Relaxed structures: Fm-3m TiN(100) on Fm-3m Pb(111)

6 cells of TiN(100) on 5 of Pb(111), with [01-1] along [1-21]; the film is strained by +1.5% and −2.3% in the plane and +0.3% along its normal. The learned potential PET-MAD placed the film on the substrate, for up to three pairs of terminations. DFT then relaxed up to 6 Å on each side of the interface, with the rest of the substrate held and the rest of the film rigid, and the same atoms of each slab alone.

The interface (36 N, 25 Pb and 36 Ti atoms), relaxed in r2SCAN+rVV10:
97
Lattice="0 6.0779 0 -8.7727 -3.0389 0 0 0 38.4" pbc="T T F"
Pb -8.761 -1.01 6.683
Pb -5.252 -1.01 6.683
Pb -7.007 2.028 6.683
Pb -3.498 2.028 6.683
Pb -1.743 5.067 6.683
Pb -8.771 -3.037 9.438
Pb -7.017 0.002 9.438
Pb -3.508 0.002 9.438
Pb -5.262 3.041 9.438
Pb -1.753 3.041 9.438
Pb -7.018 -2.026 12.362
Pb -5.264 1.013 12.362
Pb -1.754 1.013 12.362
Pb -3.509 4.052 12.362
Pb 0 4.052 12.362
Pb -5.282 -0.964 15.242
Pb -1.779 5.112 15.24
Pb -7.048 2.046 15.283
Pb -3.537 2.031 15.315
Pb -0.021 2.048 15.292
Pb -7.091 -0.018 18.005
Pb -3.588 -0.042 18.037
Pb -5.365 3.028 17.972
Pb -1.844 3.035 17.965
Pb -0.097 6.041 18.015
N -6.411 1.772 21.049
N -0.563 4.807 21.049
N -6.407 -1.269 21.052
Ti -7.875 0.254 21.12
Ti -4.95 0.256 21.121
Ti -2.021 0.257 21.121
N -3.485 1.775 21.051
N -0.559 1.774 21.051
Ti -7.867 3.294 21.119
Ti -4.945 3.291 21.121
Ti -2.024 3.292 21.122
N -3.484 4.806 21.051
N -7.871 0.255 23.139
N -4.946 0.256 23.135
N -2.023 0.255 23.134
N -7.872 3.294 23.137
N -4.948 3.294 23.141
N -2.023 3.294 23.142
Ti -6.41 -1.263 23.184
Ti -6.409 1.774 23.184
Ti -3.484 1.775 23.183
Ti -0.56 1.776 23.183
Ti -3.486 4.814 23.184
Ti -0.56 4.813 23.184
N -6.409 -1.263 25.301
Ti -7.874 0.255 25.256
Ti -4.949 0.255 25.255
Ti -2.022 0.256 25.255
N -6.41 1.776 25.301
N -3.485 1.775 25.301
N -0.561 1.775 25.301
Ti -7.869 3.295 25.256
Ti -4.945 3.296 25.258
Ti -2.023 3.295 25.258
N -3.485 4.815 25.301
N -0.561 4.815 25.301
Ti -6.41 -1.263 27.405
N -7.87 0.256 27.376
N -4.946 0.256 27.376
N -2.021 0.256 27.376
Ti -6.41 1.776 27.405
Ti -3.485 1.776 27.405
Ti -0.561 1.776 27.405
N -7.87 3.295 27.376
N -4.946 3.295 27.376
N -2.021 3.295 27.376
Ti -3.485 4.815 27.405
Ti -0.561 4.815 27.405
N -6.408 -1.265 29.508
Ti -7.871 0.255 29.488
Ti -4.947 0.255 29.488
Ti -2.023 0.255 29.488
N -6.408 1.774 29.508
N -3.483 1.774 29.508
N -0.559 1.774 29.508
Ti -7.871 3.294 29.488
Ti -4.947 3.294 29.488
Ti -2.023 3.294 29.488
N -3.483 4.813 29.508
N -0.559 4.813 29.508
Ti -6.407 -1.265 31.492
Ti -6.407 1.774 31.492
Ti -3.483 1.774 31.492
Ti -0.559 1.774 31.492
Ti -3.483 4.813 31.492
Ti -0.559 4.813 31.492
N -7.869 0.256 31.678
N -4.944 0.256 31.678
N -2.02 0.256 31.678
N -7.869 3.295 31.678
N -4.944 3.295 31.678
N -2.02 3.295 31.678

The strained slab of Fm-3m TiN(100) alone (36 N and 36 Ti atoms), relaxed in r2SCAN+rVV10:
72
Lattice="0 6.0779 0 -8.7727 -3.0389 0 0 0 24" pbc="T T F"
N -6.407 -1.244 6.672
N -6.407 1.795 6.672
N -3.483 1.795 6.672
N -0.558 1.795 6.672
N -3.483 4.834 6.672
N -0.559 4.834 6.672
Ti -7.869 0.275 6.846
Ti -4.945 0.275 6.846
Ti -2.021 0.275 6.846
Ti -7.869 3.314 6.846
Ti -4.945 3.314 6.846
Ti -2.021 3.314 6.846
N -7.869 0.276 8.822
N -4.945 0.276 8.822
N -2.021 0.276 8.822
N -7.869 3.315 8.822
N -4.945 3.315 8.822
N -2.021 3.314 8.822
Ti -6.407 -1.244 8.87
Ti -6.407 1.795 8.869
Ti -3.483 1.795 8.869
Ti -0.559 1.794 8.87
Ti -3.483 4.835 8.87
Ti -0.559 4.835 8.87
Ti -7.869 0.276 10.919
Ti -4.944 0.276 10.919
Ti -2.021 0.276 10.919
Ti -7.869 3.314 10.919
Ti -4.945 3.314 10.919
Ti -2.021 3.314 10.919
N -6.407 -1.244 10.977
N -6.407 1.795 10.977
N -3.483 1.795 10.976
N -0.558 1.795 10.977
N -3.483 4.834 10.977
N -0.559 4.834 10.977
N -7.868 0.275 13.046
N -4.944 0.275 13.046
N -2.02 0.275 13.046
N -7.868 3.314 13.046
N -4.944 3.314 13.046
N -2.02 3.314 13.046
Ti -6.408 -1.243 13.075
Ti -6.408 1.796 13.075
Ti -3.483 1.796 13.075
Ti -0.559 1.796 13.075
Ti -3.483 4.835 13.075
Ti -0.559 4.835 13.075
N -6.406 -1.245 15.178
Ti -7.87 0.275 15.158
Ti -4.945 0.275 15.158
Ti -2.021 0.275 15.158
N -6.406 1.794 15.178
N -3.482 1.794 15.178
N -0.557 1.794 15.178
Ti -7.87 3.314 15.158
Ti -4.945 3.314 15.158
Ti -2.021 3.314 15.158
N -3.482 4.833 15.178
N -0.557 4.833 15.178
Ti -6.406 -1.245 17.162
Ti -6.406 1.793 17.162
Ti -3.482 1.794 17.162
Ti -0.557 1.794 17.162
Ti -3.482 4.832 17.162
Ti -0.557 4.832 17.162
N -7.867 0.276 17.347
N -4.942 0.276 17.347
N -2.018 0.276 17.347
N -7.867 3.315 17.347
N -4.942 3.315 17.347
N -2.018 3.315 17.347
